Relaxed crystal structures

Rh2CdSi (P4/mmm), relaxed in r2SCAN:
{"group": "P4/mmm", "cell": {"a": 2.882, "c": 6.941}, "sites": [["Rh", "2g", 0, 0, 0.2989], ["Cd", "1c", 0.5, 0.5, 0], ["Si", "1d", 0.5, 0.5, 0.5]]}

Ni9SnSi2 (P4/mmm), relaxed in r2SCAN:
{"group": "P4/mmm", "cell": {"a": 3.554, "c": 10.562}, "sites": [["Ni", "1a", 0, 0, 0], ["Ni", "2e", 0, 0.5, 0.5], ["Ni", "2g", 0, 0, 0.3412], ["Ni", "4i", 0, 0.5, 0.1837], ["Sn", "1c", 0.5, 0.5, 0], ["Si", "2h", 0.5, 0.5, 0.3399]]}
